Crystal record: RbNaHI (P4mm)

RbNaHI was derived from KNaHI (P4mm; itself a randomly generated crystal) by replacing K by Rb.

PBE: plane-wave DFT (VASP), gave the structure
HSE06@PBE: hybrid DFT (GPAW), at the PBE geometry
SevenNet-l3i5+D3(BJ): machine-learned potential, relaxed for itself

Computing times, on virtual CPUs of a shared server
Method | k-points | One run
PBE (VASP) | 7×7×4 | not given
HSE06@PBE (GPAW) | 4×4×2 | 35 s on 2 CPUs
SevenNet-l3i5+D3(BJ) | n/a | under 1 s on 1 CPU
One run is the wall time to compute the 4-atom cell from scratch, at fixed geometry with those k-points, plus any analysis of its bands, orbitals and charges, which differs between methods.

Spin-orbit coupling is left out of the properties listed below, though the crystal holds I. The formation energy's elemental references include the I2 molecule.

data_RbNaHI
_symmetry_space_group_name_H-M 'P4mm'
_symmetry_Int_Tables_number 99
_cell_length_a 4.342
_cell_length_b 4.342
_cell_length_c 7.456
_cell_angle_alpha 90
_cell_angle_beta 90
_cell_angle_gamma 90
loop_
_atom_site_label
_atom_site_fract_x
_atom_site_fract_y
_atom_site_fract_z
H1 0 0 0.0829
Na1 0 0 0.3776
Rb1 0.5 0.5 0.0011
I1 0.5 0.5 0.5052

At 0 K, PBE finds almost no stiffness against one strain.

Property | Method and value
Band gap (eV) | PBE gives 3.28, HSE06@PBE gives 4.26
Formation energy (eV/atom) | PBE gives −0.781, SevenNet-l3i5+D3(BJ) gives −0.849
Volume per atom (Å³) | PBE gives 35.15, SevenNet-l3i5+D3(BJ) gives 33.18
Mean static permittivity | PBE gives 8.3
Harmonic-mean electron mass (m_e) | PBE gives 0.430
Long-wavelength refractive index | PBE gives 1.67

In PBE the gap is indirect; the valence edge is mainly H s; the conduction edge is mainly Na s and I s. RevPBE in the program Quantum ESPRESSO disagrees on the volume per atom, giving 37.73 Å³.